Relaxed structures: FrTe

In FrTe, one Te atom in 16 was replaced by Se or Sb. All runs used one cell of 32 atoms, in which the atoms and the lattice relaxed.

FrTe (Pbam), relaxed in HSE06 (VASP):
{"group": "Pbam", "cell": {"a": 6.369, "b": 12.047, "c": 5.094}, "sites": [["Fr", "4g", 0.1715, 0.138, 0], ["Te", "4h", 0.1324, 0.4081, 0.5]]}

FrTe (Pbam), relaxed in PBEsol (VASP):
{"group": "Pbam", "cell": {"a": 6.167, "b": 11.678, "c": 5.0}, "sites": [["Fr", "4g", 0.1678, 0.1384, 0], ["Te", "4h", 0.1365, 0.4041, 0.5]]}

FrTe (Pbam), relaxed in r2SCAN (VASP):
{"group": "Pbam", "cell": {"a": 6.346, "b": 12.013, "c": 5.103}, "sites": [["Fr", "4g", 0.1678, 0.1388, 0], ["Te", "4h", 0.1337, 0.4068, 0.5]]}

Se substituting for Te in FrTe (Pbam), 1 in 16, relaxed in HSE06 (VASP):
32
Lattice="-6.382 0.0115 -10.1848 6.382 -0.0115 -10.1848 -6.3601 -12.0109 0" pbc="T T T"
Fr -4.337 -4.412 -15.351
Fr -5.234 -10.353 -15.325
Fr -2.044 -7.666 -15.258
Fr -1.124 -1.663 -15.245
Te -8.712 -10.889 -12.726
Te -2.33 -10.9 -12.736
Te -5.516 -7.129 -12.75
Te 0.866 -7.14 -12.712
Te -7.218 -4.919 -12.747
Te -0.836 -4.931 -12.715
Te -4.053 -1.086 -12.72
Te 2.329 -1.097 -12.742
Fr -5.226 -10.355 -10.188
Fr -8.426 -7.655 -10.204
Fr -4.297 -4.364 -10.205
Fr 5.258 -1.675 -10.217
Fr -1.099 -1.645 -10.205
Fr -11.616 -10.341 -10.137
Fr -2.005 -7.643 -10.103
Fr 2.045 -4.423 -10.111
Te -8.667 -10.908 -7.639
Te -2.297 -10.932 -7.639
Te -5.53 -7.112 -7.639
Se 0.698 -6.93 -7.639
Te -7.231 -4.905 -7.639
Te -0.877 -4.872 -7.639
Te -4.014 -1.104 -7.639
Te 2.356 -1.12 -7.639
Fr -2.005 -7.643 -5.174
Fr -5.226 -10.355 -5.089
Fr -4.297 -4.364 -5.072
Fr -1.099 -1.645 -5.072

Se substituting for Te in FrTe (Pbam), 1 in 16, relaxed in PBEsol (VASP):
32
Lattice="-6.1568 0.0132 -9.9573 6.1568 -0.0132 -9.9573 -6.1319 -11.637 0" pbc="T T T"
Fr -5.096 -9.991 -14.991
Fr -2.041 -7.438 -14.953
Fr -4.123 -4.244 -14.975
Fr -1.028 -1.616 -14.923
Te -2.216 -10.511 -12.452
Te 0.855 -6.962 -12.452
Te -0.829 -4.727 -12.45
Te 2.231 -1.111 -12.457
Te -8.373 -10.498 -12.441
Te -5.302 -6.949 -12.441
Te -6.985 -4.713 -12.443
Te -3.926 -1.098 -12.436
Fr -5.099 -10.023 -9.962
Fr -4.092 -4.208 -9.964
Fr -1.019 -1.62 -9.967
Fr 5.129 -1.629 -9.97
Fr -11.253 -9.978 -9.902
Fr -8.198 -7.425 -9.941
Fr -1.984 -7.424 -9.9
Fr 2.034 -4.258 -9.919
Te -8.323 -10.54 -7.468
Te -2.22 -10.545 -7.468
Te -5.304 -6.934 -7.468
Se 0.733 -6.799 -7.468
Te -6.986 -4.696 -7.468
Te -0.821 -4.714 -7.468
Te -3.914 -1.119 -7.468
Te 2.233 -1.148 -7.468
Fr -5.099 -10.023 -4.974
Fr -1.984 -7.424 -5.036
Fr -4.092 -4.208 -4.972
Fr -1.019 -1.62 -4.969

Se substituting for Te in FrTe (Pbam), 1 in 16, relaxed in r2SCAN (VASP):
32
Lattice="-6.3369 0.0132 -10.1704 6.3369 -0.0132 -10.1704 -6.3118 -11.9694 0" pbc="T T T"
Fr -5.245 -10.279 -15.311
Fr -2.095 -7.654 -15.265
Fr -4.249 -4.368 -15.305
Fr -1.062 -1.666 -15.236
Te -8.638 -10.83 -12.706
Te -2.301 -10.843 -12.72
Te -5.475 -7.117 -12.716
Te 0.862 -7.13 -12.71
Te -7.174 -4.879 -12.714
Te -0.837 -4.893 -12.712
Te -4.025 -1.098 -12.702
Te 2.312 -1.111 -12.724
Fr -5.243 -10.304 -10.176
Fr -8.432 -7.64 -10.161
Fr -4.216 -4.328 -10.181
Fr -1.049 -1.666 -10.183
Fr 5.275 -1.679 -10.19
Fr -11.582 -10.265 -10.115
Fr -2.037 -7.638 -10.104
Fr 2.088 -4.381 -10.121
Te -8.597 -10.864 -7.628
Te -2.292 -10.875 -7.628
Te -5.48 -7.1 -7.628
Se 0.74 -6.967 -7.628
Te -7.178 -4.862 -7.628
Te -0.831 -4.88 -7.628
Te -4.006 -1.118 -7.628
Te 2.323 -1.141 -7.628
Fr -2.037 -7.638 -5.151
Fr -5.243 -10.304 -5.079
Fr -4.216 -4.328 -5.074
Fr -1.049 -1.666 -5.073

Sb substituting for Te in FrTe (Pbam), 1 in 16, spin-polarized, relaxed in PBEsol (VASP):
32
Lattice="-6.2071 -0.001 -9.8737 6.2071 0.001 -9.8737 -6.2091 -11.773 0" pbc="T T T"
Fr -5.181 -10.156 -14.815
Fr -2.059 -7.524 -14.811
Fr -4.091 -4.216 -14.836
Fr -1.027 -1.614 -14.819
Te -2.256 -10.669 -12.353
Te -5.374 -6.985 -12.417
Te -7.047 -4.751 -12.383
Te -8.464 -10.67 -12.332
Te 0.833 -6.984 -12.267
Te -0.84 -4.75 -12.301
Te -3.937 -1.131 -12.339
Te 2.27 -1.13 -12.346
Fr -11.388 -10.157 -9.869
Fr -5.172 -10.158 -9.874
Fr -2.156 -7.551 -9.901
Fr -8.266 -7.525 -9.873
Fr -4.137 -4.243 -9.873
Fr 5.18 -1.613 -9.865
Fr 2.116 -4.215 -9.848
Fr -1.031 -1.635 -9.834
Te -8.471 -10.657 -7.405
Te -2.214 -10.592 -7.405
Sb 0.779 -7.082 -7.405
Te -5.361 -7.001 -7.405
Te -7.039 -4.763 -7.405
Te -0.832 -4.819 -7.405
Te -3.967 -1.105 -7.405
Te 2.282 -1.083 -7.405
Fr -1.031 -1.635 -4.977
Fr -5.172 -10.158 -4.937
Fr -2.156 -7.551 -4.91
Fr -4.137 -4.243 -4.937

Sb substituting for Te in FrTe (Pbam), 1 in 16, spin-polarized, relaxed in r2SCAN (VASP):
32
Lattice="-6.3803 -0.0055 -10.0993 6.3803 0.0055 -10.0993 -6.3908 -12.0994 0" pbc="T T T"
Fr -5.332 -10.43 -15.154
Fr -4.211 -4.33 -15.176
Fr -1.054 -1.666 -15.155
Fr -2.113 -7.729 -15.144
Te -5.542 -7.155 -12.701
Te -7.228 -4.919 -12.663
Te -8.726 -10.994 -12.615
Te -2.346 -10.989 -12.634
Te -0.847 -4.913 -12.586
Te -4.03 -1.134 -12.62
Te 2.351 -1.129 -12.628
Te 0.838 -7.15 -12.548
Fr -11.712 -10.436 -10.095
Fr -5.33 -10.439 -10.105
Fr -2.216 -7.761 -10.122
Fr -8.493 -7.734 -10.105
Fr -4.255 -4.361 -10.101
Fr 2.169 -4.324 -10.073
Fr -1.064 -1.689 -10.063
Fr 5.326 -1.661 -10.093
Te -8.732 -10.981 -7.574
Te -2.327 -10.938 -7.574
Te -5.534 -7.171 -7.574
Sb 0.792 -7.215 -7.574
Te -0.849 -4.961 -7.574
Te -7.215 -4.926 -7.574
Te -4.057 -1.108 -7.574
Te 2.351 -1.098 -7.574
Fr -1.064 -1.689 -5.086
Fr -5.33 -10.439 -5.044
Fr -2.216 -7.761 -5.027
Fr -4.255 -4.361 -5.048
